Relaxed crystal structures

KGa11O17 (P63/mmc), relaxed in r2SCAN:
{"group": "P6_3/mmc", "cell": {"a": 5.838, "c": 23.516}, "sites": [["K", "2d", "2/3", "1/3", 0.25], ["Ga", "12k", 0.8325, 0.665, 0.1065], ["Ga", "4f", "1/3", "2/3", 0.0244], ["Ga", "4f", "1/3", "2/3", 0.1748], ["Ga", "2a", 0, 0, 0], ["O", "12k", 0.1573, 0.3146, 0.0501], ["O", "12k", 0.5045, 0.009, 0.1463], ["O", "4f", "2/3", "1/3", 0.0558], ["O", "4e", 0, 0, 0.1418], ["O", "2c", "1/3", "2/3", 0.25]]}

KGa9Sn2O16 (R-3m), relaxed in r2SCAN:
{"group": "R-3m", "cell": {"a": 5.865, "c": 35.079}, "sites": [["K", "3b", 0, 0, 0.5], ["Ga", "3a", 0, 0, 0], ["Ga", "18h", 0.1675, 0.335, 0.0709], ["Ga", "6c", 0, 0, 0.3162], ["Sn", "6c", 0, 0, 0.2042], ["O", "18h", 0.8431, 0.6862, 0.0336], ["O", "18h", 0.4943, 0.9886, 0.0977], ["O", "6c", 0, 0, 0.3702], ["O", "6c", 0, 0, 0.0946]]}

MnGaO3 (C2/m), relaxed in r2SCAN:
{"group": "C2/m", "cell": {"a": 13.318, "b": 2.964, "c": 5.687, "beta": 101.59}, "sites": [["Ga", "4i", 0.0871, 0, 0.7911], ["Mn", "4i", 0.3448, 0, 0.681], ["O", "4i", 0.162, 0, 0.1054], ["O", "4i", 0.4924, 0, 0.2497], ["O", "4i", 0.8331, 0, 0.4474]]}

MnGa3O6 (P-1), relaxed in r2SCAN:
{"group": "P-1", "cell": {"a": 3.081, "b": 5.864, "c": 12.201, "alpha": 76.29, "beta": 89.88, "gamma": 86.55}, "sites": [["Mn", "2i", 0.2255, 0.3166, 0.091], ["Ga", "2i", 0.2561, 0.6873, 0.4095], ["Ga", "2i", 0.2619, 0.2049, 0.838], ["Ga", "2i", 0.2692, 0.7962, 0.6591], ["O", "2i", 0.2209, 0.4258, 0.9252], ["O", "2i", 0.2263, 0.2524, 0.2551], ["O", "2i", 0.2444, 0.7381, 0.2475], ["O", "2i", 0.2566, 0.567, 0.576], ["O", "2i", 0.2597, 0.1102, 0.5869], ["O", "2i", 0.3042, 0.8954, 0.9117]]}

MnGaO3 (P-1), relaxed in r2SCAN:
{"group": "P-1", "cell": {"a": 3.138, "b": 5.96, "c": 6.254, "alpha": 75.19, "beta": 75.26, "gamma": 83.55}, "sites": [["Mn", "2i", 0.1368, 0.3157, 0.1812], ["Ga", "2i", 0.5949, 0.7984, 0.323], ["O", "2i", 0.7082, 0.5789, 0.1482], ["O", "2i", 0.623, 0.1058, 0.1794], ["O", "2i", 0.9782, 0.2582, 0.5087]]}

ZnInGaO4 (P2/m), relaxed in r2SCAN:
{"group": "P2/m", "cell": {"a": 5.758, "b": 3.296, "c": 8.829, "beta": 103.11}, "sites": [["In", "1a", 0, 0, 0], ["In", "1e", 0.5, 0.5, 0], ["Ga", "2m", 0.2113, 0, 0.6429], ["Zn", "2n", 0.7162, 0.5, 0.6519], ["O", "2m", 0.2895, 0, 0.8688], ["O", "2n", 0.7894, 0.5, 0.8824], ["O", "2m", 0.1222, 0, 0.3926], ["O", "2n", 0.6381, 0.5, 0.3802]]}

ZnInGaO4 (P2/m), relaxed in r2SCAN:
{"group": "P2/m", "cell": {"a": 5.646, "b": 3.228, "c": 18.854, "beta": 101.54}, "sites": [["In", "1a", 0, 0, 0], ["In", "1e", 0.5, 0.5, 0], ["In", "1c", 0, 0, 0.5], ["In", "1h", 0.5, 0.5, 0.5], ["Ga", "2m", 0.4409, 0, 0.1642], ["Zn", "2n", 0.9493, 0.5, 0.1689], ["Ga", "2m", 0.221, 0, 0.334], ["Zn", "2n", 0.7277, 0.5, 0.3336], ["O", "2m", 0.3764, 0, 0.0613], ["O", "2n", 0.8684, 0.5, 0.0579], ["O", "2m", 0.1447, 0, 0.1892], ["O", "2n", 0.6098, 0.5, 0.1843], ["O", "2m", 0.2936, 0, 0.4381], ["O", "2n", 0.7917, 0.5, 0.4427], ["O", "2m", 0.8905, 0, 0.3111], ["O", "2n", 0.3683, 0.5, 0.3171]]}

LuZnGaO4 (P2/m), relaxed in r2SCAN:
{"group": "P2/m", "cell": {"a": 5.749, "b": 3.286, "c": 18.482, "beta": 102}, "sites": [["Lu", "1a", 0, 0, 0], ["Lu", "1e", 0.5, 0.5, 0], ["Lu", "1c", 0, 0, 0.5], ["Lu", "1h", 0.5, 0.5, 0.5], ["Ga", "2m", 0.4425, 0, 0.1672], ["Zn", "2n", 0.9518, 0.5, 0.1721], ["Ga", "2m", 0.2187, 0, 0.3307], ["Zn", "2n", 0.7269, 0.5, 0.3309], ["O", "2m", 0.3758, 0, 0.0623], ["O", "2n", 0.8704, 0.5, 0.0597], ["O", "2m", 0.1479, 0, 0.1917], ["O", "2n", 0.6083, 0.5, 0.1853], ["O", "2m", 0.2913, 0, 0.437], ["O", "2n", 0.7915, 0.5, 0.441], ["O", "2m", 0.89, 0, 0.3088], ["O", "2n", 0.3669, 0.5, 0.3168]]}

Zn5InGaO8 (P2/m), relaxed in r2SCAN:
{"group": "P2/m", "cell": {"a": 5.668, "b": 3.263, "c": 19.208, "beta": 95.94}, "sites": [["In", "1a", 0, 0, 0], ["In", "1e", 0.5, 0.5, 0], ["Zn", "2m", 0.7211, 0, 0.1594], ["Zn", "2n", 0.2238, 0.5, 0.16], ["Zn", "2m", 0.1008, 0, 0.2935], ["Zn", "2n", 0.6041, 0.5, 0.2967], ["Ga", "2m", 0.8166, 0, 0.4342], ["Zn", "2n", 0.31, 0.5, 0.4272], ["O", "2m", 0.6864, 0, 0.0572], ["O", "2n", 0.1874, 0.5, 0.0573], ["O", "2m", 0.0648, 0, 0.1909], ["O", "2n", 0.5689, 0.5, 0.1935], ["O", "2m", 0.7854, 0, 0.3319], ["O", "2n", 0.2772, 0.5, 0.3233], ["O", "2m", 0.1466, 0, 0.4522], ["O", "2n", 0.6589, 0.5, 0.443]]}

Zn5InGaO8 (P21/m), relaxed in r2SCAN:
{"group": "P2_1/m", "cell": {"a": 5.68, "b": 3.254, "c": 19.266, "beta": 95.7}, "sites": [["In", "2e", 0.7502, 0.75, 0.0001], ["Zn", "2e", 0.4707, 0.75, 0.1589], ["Zn", "2e", 0.9691, 0.25, 0.1594], ["Zn", "2e", 0.8532, 0.75, 0.2948], ["Zn", "2e", 0.3425, 0.25, 0.2934], ["Ga", "2e", 0.5628, 0.75, 0.427], ["Zn", "2e", 0.0598, 0.25, 0.4328], ["O", "2e", 0.4362, 0.75, 0.0569], ["O", "2e", 0.9365, 0.25, 0.0572], ["O", "2e", 0.8123, 0.75, 0.1918], ["O", "2e", 0.3135, 0.25, 0.1914], ["O", "2e", 0.5257, 0.75, 0.3274], ["O", "2e", 0.027, 0.25, 0.326], ["O", "2e", 0.8821, 0.75, 0.4485], ["O", "2e", 0.4167, 0.25, 0.4451]]}

Zn10InGa3O16 (P2/m), relaxed in r2SCAN:
{"group": "P2/m", "cell": {"a": 5.596, "b": 3.221, "c": 19.269, "beta": 95.71}, "sites": [["Ga", "1a", 0, 0, 0], ["In", "1e", 0.5, 0.5, 0], ["Zn", "2m", 0.7263, 0, 0.1553], ["Zn", "2n", 0.2206, 0.5, 0.1549], ["Zn", "2m", 0.1022, 0, 0.2909], ["Zn", "2n", 0.6047, 0.5, 0.2923], ["Ga", "2m", 0.8171, 0, 0.4318], ["Zn", "2n", 0.3098, 0.5, 0.4249], ["O", "2m", 0.7076, 0, 0.053], ["O", "2n", 0.1681, 0.5, 0.0527], ["O", "2m", 0.0676, 0, 0.1891], ["O", "2n", 0.5685, 0.5, 0.1889], ["O", "2m", 0.7853, 0, 0.3295], ["O", "2n", 0.2799, 0.5, 0.3214], ["O", "2m", 0.1469, 0, 0.4511], ["O", "2n", 0.6591, 0.5, 0.4421]]}

Zn14InGa3O20 (P2/m), relaxed in r2SCAN:
{"group": "P2/m", "cell": {"a": 5.594, "b": 3.222, "c": 24.461, "beta": 94.02}, "sites": [["Ga", "1a", 0, 0, 0], ["In", "1e", 0.5, 0.5, 0], ["Zn", "2m", 0.7119, 0, 0.1225], ["Zn", "2n", 0.2036, 0.5, 0.1212], ["Zn", "2m", 0.0761, 0, 0.2295], ["Zn", "2n", 0.5706, 0.5, 0.2286], ["Zn", "2m", 0.7754, 0, 0.3345], ["Zn", "2n", 0.2732, 0.5, 0.3381], ["Ga", "2m", 0.143, 0, 0.4469], ["Zn", "2n", 0.6469, 0.5, 0.4405], ["O", "2m", 0.7027, 0, 0.0417], ["O", "2n", 0.1623, 0.5, 0.0413], ["O", "2m", 0.0512, 0, 0.1494], ["O", "2n", 0.5467, 0.5, 0.1475], ["O", "2m", 0.7487, 0, 0.2541], ["O", "2n", 0.2483, 0.5, 0.2572], ["O", "2m", 0.1126, 0, 0.3664], ["O", "2n", 0.6173, 0.5, 0.3593], ["O", "2m", 0.8236, 0, 0.4621], ["O", "2n", 0.3075, 0.5, 0.454]]}

Zn14InGa3O20 (P2/m), relaxed in PBEsol:
{"group": "P2/m", "cell": {"a": 5.592, "b": 3.222, "c": 24.458, "beta": 94.02}, "sites": [["Ga", "1a", 0, 0, 0], ["In", "1e", 0.5, 0.5, 0], ["Zn", "2m", 0.7117, 0, 0.1225], ["Zn", "2n", 0.2037, 0.5, 0.1212], ["Zn", "2m", 0.0762, 0, 0.2294], ["Zn", "2n", 0.5706, 0.5, 0.2285], ["Zn", "2m", 0.7752, 0, 0.3343], ["Zn", "2n", 0.2731, 0.5, 0.3379], ["Ga", "2m", 0.1431, 0, 0.4469], ["Zn", "2n", 0.6475, 0.5, 0.4403], ["O", "2m", 0.7024, 0, 0.0419], ["O", "2n", 0.1624, 0.5, 0.0413], ["O", "2m", 0.0512, 0, 0.1493], ["O", "2n", 0.5466, 0.5, 0.1475], ["O", "2m", 0.7487, 0, 0.254], ["O", "2n", 0.2483, 0.5, 0.2571], ["O", "2m", 0.1124, 0, 0.3661], ["O", "2n", 0.6174, 0.5, 0.3591], ["O", "2m", 0.8225, 0, 0.4624], ["O", "2n", 0.309, 0.5, 0.4541]]}

Zn14InGa3O20 (Cmc21), relaxed in r2SCAN:
{"group": "Cmc2_1", "cell": {"a": 3.234, "b": 19.677, "c": 27.838}, "sites": [["In", "4a", 0, 0.5849, -0.0006], ["Zn", "4a", 0, 0.8174, 0.0009], ["Zn", "4a", 0, 0.4311, 0.0575], ["Zn", "4a", 0, 0.2092, 0.062], ["Zn", "4a", 0, 0.0546, 0.1078], ["Zn", "4a", 0, 0.8228, 0.1209], ["Zn", "4a", 0, 0.6751, 0.1615], ["Zn", "4a", 0, 0.4478, 0.1714], ["Ga", "4a", 0, 0.3008, 0.22], ["Ga", "4a", 0, 0.0723, 0.2271], ["Ga", "4a", 0, 0.9309, 0.2722], ["Zn", "4a", 0, 0.6996, 0.2831], ["Zn", "4a", 0, 0.5544, 0.3288], ["Zn", "4a", 0, 0.3248, 0.3368], ["Zn", "4a", 0, 0.176, 0.3817], ["Zn", "4a", 0, 0.9459, 0.391], ["Zn", "4a", 0, 0.7908, 0.4368], ["Zn", "4a", 0, 0.5685, 0.443], ["O", "4a", 0, 0.4831, 0.0004], ["O", "4a", 0, 0.2573, -0.0006], ["O", "4a", 0, 0.1103, 0.0487], ["O", "4a", 0, 0.8726, 0.06], ["O", "4a", 0, 0.727, 0.1002], ["O", "4a", 0, 0.4984, 0.1108], ["O", "4a", 0, 0.3497, 0.1581], ["O", "4a", 0, 0.1177, 0.164], ["O", "4a", 0, 0.9811, 0.2061], ["O", "4a", 0, 0.7558, 0.2056], ["O", "4a", 0, 0.6134, 0.2448], ["O", "4a", 0, 0.3885, 0.2521], ["O", "4a", 0, 0.2568, 0.2843], ["O", "4a", 0, 0.0209, 0.2941], ["O", "4a", 0, 0.8841, 0.334], ["O", "4a", 0, 0.6505, 0.3459], ["O", "4a", 0, 0.5019, 0.3893], ["O", "4a", 0, 0.2737, 0.398], ["O", "4a", 0, 0.1268, 0.4425], ["O", "4a", 0, 0.8897, 0.4502]]}

Zn14InGa3O20 (Pm), relaxed in r2SCAN:
{"group": "Pm", "cell": {"a": 5.6, "b": 3.234, "c": 24.329, "beta": 94.3}, "sites": [["Ga", "1a", 0, 0, 0], ["In", "1b", 0.5, 0.5, 0], ["Ga", "1a", 0.8509, 0, 0.5538], ["Ga", "1b", 0.3506, 0.5, 0.5537], ["Zn", "1a", 0.715, 0, 0.1228], ["Zn", "1b", 0.206, 0.5, 0.122], ["Zn", "1a", 0.0797, 0, 0.2308], ["Zn", "1b", 0.5778, 0.5, 0.2292], ["Zn", "1a", 0.7798, 0, 0.3374], ["Zn", "1b", 0.281, 0.5, 0.338], ["Zn", "1a", 0.1485, 0, 0.4454], ["Zn", "1b", 0.6491, 0.5, 0.4454], ["Zn", "1a", 0.22, 0, 0.6625], ["Zn", "1b", 0.7187, 0.5, 0.6619], ["Zn", "1a", 0.9202, 0, 0.7691], ["Zn", "1b", 0.422, 0.5, 0.7708], ["Zn", "1a", 0.285, 0, 0.8772], ["Zn", "1b", 0.7939, 0.5, 0.878], ["O", "1a", 0.7036, 0, 0.0417], ["O", "1b", 0.1631, 0.5, 0.0415], ["O", "1a", 0.0541, 0, 0.15], ["O", "1b", 0.551, 0.5, 0.1477], ["O", "1a", 0.7527, 0, 0.2562], ["O", "1b", 0.2554, 0.5, 0.2569], ["O", "1a", 0.1218, 0, 0.3642], ["O", "1b", 0.623, 0.5, 0.3642], ["O", "1a", 0.824, 0, 0.472], ["O", "1b", 0.3242, 0.5, 0.4718], ["O", "1a", 0.1841, 0, 0.5535], ["O", "1b", 0.6841, 0.5, 0.5538], ["O", "1a", 0.878, 0, 0.6356], ["O", "1b", 0.3767, 0.5, 0.6354], ["O", "1a", 0.2471, 0, 0.7436], ["O", "1b", 0.7444, 0.5, 0.7429], ["O", "1a", 0.9458, 0, 0.8498], ["O", "1b", 0.4489, 0.5, 0.8521], ["O", "1a", 0.2965, 0, 0.9583], ["O", "1b", 0.8368, 0.5, 0.9584]]}

Zn14InGa3O20 (P21/m), relaxed in r2SCAN:
{"group": "P2_1/m", "cell": {"a": 5.591, "b": 6.461, "c": 24.542, "beta": 94.07}, "sites": [["Zn", "2a", 0, 0, 0], ["In", "2e", 0.5049, 0.25, -0.0002], ["Zn", "4f", 0.705, -0.0027, 0.121], ["Ga", "2e", 0.2053, 0.25, 0.1206], ["Zn", "2e", 0.2082, 0.75, 0.1183], ["Zn", "4f", 0.0759, 0.001, 0.2301], ["Zn", "2e", 0.5703, 0.25, 0.2307], ["Zn", "2e", 0.5705, 0.75, 0.2303], ["Zn", "4f", 0.7755, 0.0003, 0.3354], ["Zn", "2e", 0.2728, 0.25, 0.3392], ["Zn", "2e", 0.2717, 0.75, 0.3383], ["Ga", "4f", 0.1433, -0.0002, 0.4473], ["Zn", "2e", 0.6472, 0.25, 0.4412], ["Zn", "2e", 0.6467, 0.75, 0.4405], ["O", "4f", 0.6857, -0.0021, 0.0442], ["O", "2e", 0.185, 0.25, 0.0475], ["O", "2e", 0.1674, 0.75, 0.0421], ["O", "4f", 0.0565, 0.0134, 0.1496], ["O", "2e", 0.5295, 0.25, 0.1498], ["O", "2e", 0.5481, 0.75, 0.1508], ["O", "4f", 0.7498, 0.0007, 0.2552], ["O", "2e", 0.247, 0.25, 0.2587], ["O", "2e", 0.2446, 0.75, 0.2577], ["O", "4f", 0.113, -0.0006, 0.3671], ["O", "2e", 0.6178, 0.25, 0.3601], ["O", "2e", 0.6164, 0.75, 0.3595], ["O", "4f", 0.8232, -0.0006, 0.4622], ["O", "2e", 0.3068, 0.25, 0.4541], ["O", "2e", 0.3076, 0.75, 0.4546]]}
